Relaxed surfaces of Co7NiSi16 (Fm-3m)

Miller indices refer to the conventional cell with roughly a = 10.7 Å. A slab's termination, or an adsorbate's site, needn't be the most stable one. Unless it was free, the lattice is the bulk crystal's, which may come from another functional.

A (331) slab (35 Co, 5 Ni and 80 Si atoms), relaxed in r2SCAN with the first 44 atoms held:
120
Lattice="7.5231 0 0 3.7616 16.3963 0 0 0 26.8346" pbc="T T F"
Si 1.877 0.434 11.278
Si 5.646 0.434 11.278
Si 3.762 8.628 11.283
Si 7.523 8.648 11.295
Si 3.762 6.044 11.892
Si 7.523 6.032 11.911
Si 5.662 14.253 11.885
Si 9.384 14.253 11.885
Co 1.881 4.746 12.194
Co 5.642 4.746 12.194
Ni 3.762 12.944 12.194
Co 7.523 12.944 12.194
Si 7.523 3.449 12.496
Si 3.762 3.461 12.476
Si 5.662 11.636 12.502
Si 9.384 11.636 12.502
Si 3.762 0.845 13.093
Si 7.523 0.865 13.105
Si 5.639 9.059 13.11
Si 9.408 9.059 13.11
Co 3.762 7.767 13.414
Co 7.523 7.767 13.414
Co 5.642 15.965 13.414
Co 9.404 15.965 13.414
Si 1.884 6.475 13.719
Si 5.639 6.475 13.719
Si 3.762 14.689 13.735
Si 7.523 14.669 13.723
Si 1.861 3.897 14.326
Si 5.662 3.897 14.326
Si 7.523 12.085 14.332
Si 3.762 12.072 14.352
Ni 3.762 2.589 14.635
Co 7.523 2.589 14.635
Co 5.642 10.787 14.635
Co 9.404 10.787 14.635
Si 1.861 1.281 14.943
Si 5.662 1.281 14.943
Si 3.762 9.489 14.937
Si 7.523 9.502 14.917
Si 3.762 6.905 15.546
Si 7.523 6.885 15.534
Si 5.646 15.099 15.551
Si 9.4 15.099 15.551
Si 3.762 10.305 7.155
Si 7.523 10.31 7.155
Co 5.647 8.982 7.331
Co 9.399 8.982 7.331
Si 7.523 7.678 7.628
Si 3.762 7.719 7.665
Si 3.762 5.22 8.245
Si 7.523 5.237 8.196
Si 5.645 13.302 8.366
Si 9.401 13.302 8.366
Co 1.879 3.893 8.508
Co 5.645 3.893 8.508
Co 7.523 12.05 8.56
Co 3.761 12.051 8.562
Si 5.643 10.741 8.808
Si 9.403 10.741 8.808
Si 3.762 2.646 8.902
Si 7.523 2.653 8.906
Si 1.897 8.194 9.442
Si 5.626 8.194 9.442
Si 3.762 16.342 9.503
Si 7.523 16.342 9.501
Co 3.762 6.895 9.797
Ni 7.523 6.901 9.82
Co 5.642 15.111 9.756
Co 9.405 15.111 9.756
Si 1.897 5.572 10.031
Si 5.627 5.572 10.031
Si 3.762 13.803 10.029
Si 7.523 13.791 10.055
Si 1.881 3.028 10.633
Si 5.641 3.028 10.633
Si 3.762 11.187 10.658
Si 7.523 11.21 10.672
Co 3.761 1.73 10.97
Co 7.523 1.732 10.962
Co 5.642 9.917 10.974
Co 9.404 9.917 10.974
Co 1.881 5.601 15.857
Co 5.643 5.601 15.857
Co 3.762 13.813 15.859
Co 7.523 13.813 15.854
Si 3.762 4.324 16.215
Si 7.523 4.3 16.204
Si 5.645 12.52 16.155
Si 9.401 12.52 16.155
Si 3.762 1.744 16.836
Si 7.523 1.761 16.811
Si 5.631 9.948 16.769
Si 9.415 9.948 16.769
Co 1.882 0.443 17.016
Co 5.641 0.443 17.016
Co 3.761 8.62 17.084
Ni 7.523 8.606 17.093
Si 1.912 7.356 17.337
Si 5.611 7.357 17.336
Si 7.523 15.55 17.383
Si 3.761 15.574 17.355
Si 1.878 4.711 17.941
Si 5.645 4.71 17.941
Si 3.762 12.971 18.003
Si 7.523 13.001 18.008
Co 3.761 3.458 18.323
Co 7.523 3.457 18.335
Co 5.642 11.677 18.276
Co 9.405 11.677 18.276
Si 3.761 10.43 18.463
Si 7.523 10.46 18.487
Si 1.878 2.094 18.614
Si 5.645 2.094 18.614
Si 5.667 16.053 19.168
Si 9.378 16.053 19.168
Co 7.523 14.742 19.506
Ni 3.761 14.753 19.489
Si 5.668 13.413 19.687
Si 9.378 13.413 19.687

A (110) slab (21 Co, 3 Ni and 48 Si atoms), relaxed in r2SCAN with the first 24 atoms held:
72
Lattice="7.5231 0 0 0 10.6393 0 0 0 23.4438" pbc="T T F"
Co 0 0 10.772
Ni 3.762 0 10.772
Si 1.861 1.344 10.772
Si 5.662 1.344 10.772
Si 1.884 3.992 10.772
Si 5.639 3.992 10.772
Co 0 5.32 10.772
Co 3.762 5.32 10.772
Si 1.884 6.647 10.772
Si 5.639 6.647 10.772
Si 1.861 9.295 10.772
Si 5.662 9.295 10.772
Si 0 3.976 12.632
Si 3.762 3.992 12.649
Si 3.762 6.647 12.649
Si 0 6.664 12.632
Si 0 1.327 12.656
Si 3.762 1.344 12.672
Co 1.881 2.66 12.652
Co 5.642 2.66 12.652
Co 1.881 7.979 12.652
Co 5.642 7.979 12.652
Si 0 9.312 12.656
Si 3.762 9.295 12.672
Co 0 0 6.979
Co 3.762 0 6.989
Si 1.877 1.378 7.02
Si 5.646 1.378 7.02
Si 1.903 3.932 7.023
Si 5.62 3.932 7.023
Ni 0 5.32 6.995
Co 3.762 5.32 6.985
Si 1.903 6.708 7.023
Si 5.62 6.708 7.023
Si 1.877 9.262 7.02
Si 5.646 9.262 7.02
Si 0 1.311 8.845
Si 3.762 1.333 8.826
Si 0 9.328 8.845
Si 3.762 9.306 8.826
Co 1.883 2.658 8.928
Co 5.641 2.658 8.928
Si 0 3.98 8.876
Si 3.762 4.007 8.854
Si 3.762 6.632 8.854
Si 0 6.659 8.876
Co 1.883 7.981 8.928
Co 5.641 7.981 8.928
Co 3.762 0 14.543
Ni 0 5.32 14.467
Co 3.762 5.32 14.478
Co 0 0 14.564
Si 1.883 1.344 14.56
Si 5.64 1.344 14.56
Si 1.9 3.976 14.56
Si 5.623 3.976 14.56
Si 1.9 6.663 14.56
Si 5.623 6.663 14.56
Si 1.883 9.295 14.56
Si 5.64 9.295 14.56
Si 0 1.426 16.321
Si 3.762 1.401 16.332
Si 0 9.213 16.321
Si 3.762 9.238 16.332
Co 1.882 2.687 16.421
Co 5.641 2.687 16.421
Si 0 4.079 16.433
Si 3.762 4.068 16.397
Si 0 6.56 16.433
Si 3.762 6.571 16.397
Co 1.882 7.952 16.421
Co 5.641 7.952 16.421
